Relaxed surfaces of AlP (Pbam)

Miller indices refer to the conventional cell with roughly a = 6.3 Å, b = 13.4 Å, c = 3.9 Å. A slab's termination, or an adsorbate's site, needn't be the most stable one. Unless it was free, the lattice is the bulk crystal's, which may come from another functional.

A (010) slab (8 Al and 8 P atoms), relaxed in r2SCAN:
16
Lattice="3.8614 0 0 0 6.3668 0 0 0 25.3319" pbc="T T F"
P 0 0.156 6.782
Al 0 2.25 7.607
Al 1.931 5.898 7.988
P 1.931 3.447 8.248
P 1.931 0.211 10.271
Al 1.931 2.565 10.498
Al 0 5.912 11.482
P 0 3.473 11.589
P 0 2.894 13.743
Al 0 0.455 13.85
Al 1.931 3.802 14.834
P 1.931 6.155 15.061
P 1.931 2.92 17.084
Al 1.931 0.469 17.344
Al 0 4.117 17.725
P 0 6.211 18.55
